Relaxed structures: P-3m1 La2O2S(0001) on R-3m LiRhO2(10-14)

6 cells of La2O2S(0001) on 5 of LiRhO2(10-14), with [11-20] along [04-4-1]; the film is strained by +4.9% and −0.8% in the plane and −1.6% along its normal. The learned potential PET-MAD placed the film on the substrate, for up to three pairs of terminations. DFT then relaxed up to 6 Å on each side of the interface, with the rest of the substrate held and the rest of the film rigid, and the same atoms of each slab alone.

The interface (36 La, 45 Li, 126 O, 45 Rh and 18 S atoms), relaxed in r2SCAN+rVV10:
270
Lattice="-6.0686 5.8283 0 -9.1029 -5.8283 0 0 0 51.2" pbc="T T F"
Rh -9.107 -3.895 6.824
Rh -12.142 1.934 6.824
Rh -9.108 1.934 6.824
Rh -6.073 1.934 6.824
Rh -3.039 1.934 6.824
O -10.624 -2.471 6.885
O -7.59 -2.471 6.885
O -4.556 -2.471 6.885
Li -12.141 -0.845 6.869
Li -9.107 -0.845 6.869
Li -6.072 -0.845 6.869
Li -3.038 -0.845 6.869
O -13.658 0.586 6.869
O -10.624 0.586 6.869
O -7.59 0.586 6.869
O -4.555 0.586 6.869
O -1.521 0.586 6.869
O -7.59 3.357 6.885
O -4.556 3.357 6.885
Li -6.072 4.983 6.869
O -9.103 -3.711 8.801
O -6.069 -3.711 8.801
O -9.103 2.118 8.801
O -6.069 2.118 8.801
O -3.035 2.118 8.801
Rh -10.621 -2.333 8.925
Rh -7.587 -2.333 8.925
Rh -4.552 -2.333 8.925
Li -13.666 0.557 8.867
Li -10.632 0.557 8.867
Li -7.598 0.557 8.867
Li -4.563 0.557 8.867
Li -1.529 0.557 8.867
Rh -7.587 3.495 8.925
Rh -4.552 3.495 8.925
O -12.137 -0.95 8.988
O -9.103 -0.95 8.988
O -6.069 -0.95 8.988
O -3.034 -0.95 8.988
O -6.069 4.878 8.988
O -10.619 -2.133 11.012
O -7.584 -2.133 11.012
O -4.55 -2.133 11.012
Rh -12.137 -0.738 11.026
Rh -9.103 -0.738 11.026
Rh -6.068 -0.738 11.026
Rh -3.034 -0.738 11.026
O -7.584 3.695 11.012
O -4.55 3.695 11.012
Rh -6.068 5.091 11.026
Li -9.116 -3.631 11.091
Li -6.082 -3.631 11.091
O -13.653 0.66 11.059
O -10.619 0.66 11.059
O -7.584 0.66 11.059
O -4.55 0.66 11.059
O -1.516 0.66 11.059
Li -9.116 2.197 11.091
Li -6.082 2.197 11.091
Li -3.048 2.197 11.091
Li -10.62 -2.07 13.117
Li -7.586 -2.07 13.117
Li -4.551 -2.07 13.117
O -12.137 -0.55 13.069
O -9.103 -0.55 13.069
O -6.069 -0.55 13.069
O -3.034 -0.55 13.069
Rh -13.654 0.844 13.117
Rh -10.62 0.844 13.117
Rh -7.586 0.844 13.117
Rh -4.551 0.844 13.117
Rh -1.517 0.844 13.117
Li -7.586 3.758 13.117
Li -4.552 3.758 13.117
O -6.069 5.278 13.069
O -9.103 -3.591 13.164
O -6.069 -3.591 13.164
O -9.103 2.238 13.164
O -6.069 2.238 13.164
O -3.034 2.238 13.164
O -7.586 -4.798 15.169
Rh -9.103 -3.405 15.216
Rh -6.069 -3.405 15.216
Li -12.137 -0.491 15.216
Li -9.103 -0.491 15.216
Li -6.069 -0.491 15.216
Li -3.034 -0.491 15.216
O -10.62 1.03 15.169
O -7.586 1.03 15.169
O -4.552 1.03 15.169
O -1.517 1.03 15.169
Rh -9.103 2.424 15.216
Rh -6.069 2.424 15.216
Rh -3.034 2.424 15.216
Li -6.069 5.338 15.216
O -10.62 -2.011 15.264
O -7.586 -2.011 15.264
O -4.551 -2.011 15.264
O -7.586 3.817 15.264
O -4.551 3.817 15.264
Li -7.586 -4.739 17.316
O -9.103 -3.219 17.269
O -6.069 -3.219 17.269
Rh -10.62 -1.825 17.316
Rh -7.586 -1.825 17.316
Rh -4.551 -1.825 17.316
Li -10.62 1.089 17.316
Li -7.586 1.089 17.316
Li -4.551 1.089 17.316
Li -1.517 1.089 17.316
O -9.103 2.61 17.269
O -6.069 2.61 17.269
O -3.034 2.61 17.269
Rh -7.586 4.003 17.316
Rh -4.551 4.003 17.316
O -12.137 -0.431 17.364
O -9.103 -0.431 17.364
O -6.069 -0.431 17.364
O -3.034 -0.431 17.364
O -6.069 5.397 17.364
Li -9.147 2.591 19.31
O -7.567 4.22 19.339
Li -6.102 -3.195 19.433
O -10.634 -1.654 19.361
O -7.582 -1.65 19.362
O -4.539 -1.627 19.354
Rh -9.117 -0.271 19.41
Rh -6.065 -0.259 19.398
Rh -3.024 -0.229 19.406
O -7.583 1.113 19.403
Li -6.031 2.647 19.379
O -4.576 4.182 19.372
Rh -6.061 5.599 19.439
Li -9.102 -3.163 19.452
Rh -12.149 -0.266 19.46
O -10.653 1.103 19.474
O -4.544 1.15 19.459
O -1.505 1.179 19.507
Li -3.002 2.683 19.45
O -7.578 -4.67 19.576
O -9.082 2.639 21.239
Li -7.617 4.029 21.264
Li -4.423 -1.771 21.439
O -9.104 -0.094 21.441
O -6.081 -0.088 21.421
O -3.03 -0.039 21.434
Rh -7.617 1.304 21.445
O -12.137 -0.092 21.531
Rh -10.59 1.332 21.543
Rh -4.595 1.332 21.512
Li -4.551 4.159 21.549
O -6.077 5.766 21.495
Rh -7.555 -4.509 21.645
Li -7.645 -1.653 21.637
Rh -1.512 1.347 21.566
O -6.116 2.739 21.569
O -3.073 2.718 21.636
O -6.054 -3.129 21.706
O -9.067 -3.095 21.755
Li -10.651 -1.564 21.783
Li -5.814 -0.348 23.21
Li -2.969 -0.26 23.302
O -7.705 1.4 23.402
Li -6.08 5.519 23.411
O -4.366 -1.601 23.531
O -4.785 1.4 23.536
O -10.395 1.618 23.533
O -1.556 1.398 23.623
O -7.466 -4.354 23.731
Rh -3.14 2.737 23.723
Rh -9.093 -3.047 23.843
Rh -5.905 -2.909 23.784
O -10.688 -1.739 23.836
Li -9 -0.044 23.83
Rh -6.301 2.753 23.754
Rh -8.895 2.993 23.814
O -4.747 4.048 23.813
O -7.499 -1.605 23.942
Li -12.422 -0.335 23.931
O -7.51 4.442 24.232
O -6.548 2.198 25.641
O -3.116 2.511 25.701
O -5.551 -2.587 25.782
O -8.802 0.216 25.849
O -9.321 -3.49 25.856
O -12.515 -0.422 25.896
La -6.613 -0.31 26.16
La -1.887 0.765 26.234
La -7.106 -4.147 26.442
La -10.435 -1.376 26.37
La -9.188 2.446 26.452
La -4.947 3.641 26.461
S -3.742 -0.849 28.063
S -7.837 -1.87 28.333
S -14.988 0.027 28.255
S -10.891 1.012 28.38
S -6.847 1.955 28.407
S -11.866 -2.908 28.488
La -5.495 -2.54 30.231
La -8.523 0.36 30.245
La -4.487 1.322 30.233
La -7.52 4.238 30.238
La -9.543 -3.516 30.253
La -12.556 -0.617 30.265
O -7.2 -4.172 30.863
O -10.235 -1.258 30.863
O -6.189 -0.286 30.863
O -2.143 0.685 30.863
O -9.223 2.628 30.863
O -5.177 3.599 30.863
O -9.517 -3.525 32.617
O -5.471 -2.554 32.617
O -12.551 -0.611 32.617
O -8.505 0.36 32.617
O -4.46 1.332 32.617
O -7.494 4.246 32.617
La -7.18 -4.172 33.236
La -10.215 -1.258 33.236
La -6.169 -0.287 33.236
La -2.123 0.685 33.236
La -9.203 2.627 33.236
La -5.158 3.599 33.236
S -11.9 -2.877 35.149
S -7.854 -1.905 35.149
S -3.808 -0.934 35.149
S -14.934 0.037 35.149
S -10.888 1.009 35.149
S -6.842 1.98 35.149
La -9.54 -3.524 37.062
La -5.494 -2.553 37.062
La -12.574 -0.61 37.062
La -8.528 0.361 37.062
La -4.482 1.333 37.062
La -7.517 4.247 37.062
O -7.2 -4.172 37.681
O -10.235 -1.258 37.681
O -6.189 -0.286 37.681
O -2.143 0.685 37.681
O -9.223 2.628 37.681
O -5.177 3.599 37.681
O -9.517 -3.525 39.435
O -5.471 -2.554 39.435
O -12.551 -0.611 39.435
O -8.505 0.36 39.435
O -4.46 1.332 39.435
O -7.494 4.246 39.435
La -7.185 -4.172 40.05
La -10.22 -1.258 40.05
La -6.174 -0.287 40.05
La -2.128 0.685 40.05
La -9.208 2.627 40.05
La -5.163 3.599 40.05
S -11.898 -2.88 41.985
S -7.852 -1.909 41.985
S -3.806 -0.937 41.985
S -14.932 0.034 41.985
S -10.886 1.005 41.985
S -6.84 1.977 41.985
La -9.548 -3.531 43.925
La -5.502 -2.56 43.925
La -12.583 -0.617 43.925
La -8.537 0.354 43.925
La -4.491 1.326 43.925
La -7.525 4.24 43.925
O -7.134 -4.179 44.468
O -10.168 -1.265 44.468
O -6.122 -0.293 44.468
O -2.077 0.678 44.468
O -9.157 2.621 44.468
O -5.111 3.592 44.468

The strained slab of P-3m1 La2O2S(0001) alone (36 La, 36 O and 18 S atoms), relaxed in r2SCAN+rVV10:
90
Lattice="-6.0686 5.8283 0 -9.1029 -5.8283 0 0 0 32" pbc="T T F"
O -9.627 -3.53 6.715
O -5.581 -2.558 6.715
O -12.659 -0.615 6.715
O -8.612 0.356 6.715
O -4.569 1.328 6.715
O -7.603 4.24 6.715
La -7.215 -4.188 7.259
La -10.25 -1.274 7.259
La -6.205 -0.302 7.259
La -2.159 0.67 7.259
La -9.238 2.612 7.259
La -5.193 3.583 7.259
S -11.951 -2.889 9.177
S -7.905 -1.918 9.177
S -3.859 -0.946 9.177
S -14.985 0.025 9.177
S -10.939 0.996 9.177
S -6.894 1.968 9.177
La -9.594 -3.538 11.091
La -5.548 -2.567 11.091
La -12.627 -0.624 11.091
La -8.582 0.348 11.091
La -4.536 1.319 11.09
La -7.57 4.233 11.091
O -7.256 -4.186 11.714
O -10.29 -1.272 11.714
O -6.244 -0.301 11.714
O -2.198 0.671 11.714
O -9.279 2.613 11.714
O -5.233 3.585 11.714
O -9.572 -3.54 13.468
O -5.526 -2.568 13.468
O -12.606 -0.626 13.468
O -8.561 0.346 13.468
O -4.515 1.317 13.468
O -7.549 4.231 13.468
La -7.236 -4.187 14.087
La -10.27 -1.273 14.087
La -6.224 -0.301 14.087
La -2.179 0.67 14.087
La -9.259 2.613 14.087
La -5.213 3.584 14.087
S -11.955 -2.891 15.999
S -7.909 -1.92 15.999
S -3.864 -0.949 15.999
S -14.989 0.023 15.999
S -10.944 0.994 15.999
S -6.898 1.966 15.999
La -9.595 -3.539 17.912
La -5.549 -2.567 17.912
La -12.629 -0.624 17.912
La -8.584 0.347 17.912
La -4.538 1.318 17.912
La -7.572 4.232 17.912
O -7.256 -4.186 18.531
O -10.29 -1.272 18.531
O -6.244 -0.301 18.531
O -2.198 0.671 18.531
O -9.279 2.613 18.531
O -5.233 3.585 18.531
O -9.572 -3.54 20.286
O -5.526 -2.568 20.286
O -12.606 -0.626 20.286
O -8.561 0.346 20.286
O -4.515 1.317 20.286
O -7.549 4.231 20.286
La -7.241 -4.187 20.901
La -10.275 -1.273 20.901
La -6.229 -0.301 20.901
La -2.184 0.67 20.901
La -9.264 2.613 20.901
La -5.218 3.584 20.901
S -11.953 -2.895 22.836
S -7.907 -1.923 22.836
S -3.861 -0.952 22.836
S -14.987 0.019 22.836
S -10.941 0.991 22.836
S -6.896 1.962 22.836
La -9.604 -3.546 24.776
La -5.558 -2.574 24.776
La -12.638 -0.632 24.776
La -8.592 0.34 24.776
La -4.546 1.311 24.776
La -7.581 4.225 24.776
O -7.189 -4.194 25.319
O -10.223 -1.279 25.319
O -6.178 -0.308 25.319
O -2.132 0.663 25.319
O -9.212 2.606 25.319
O -5.166 3.577 25.319
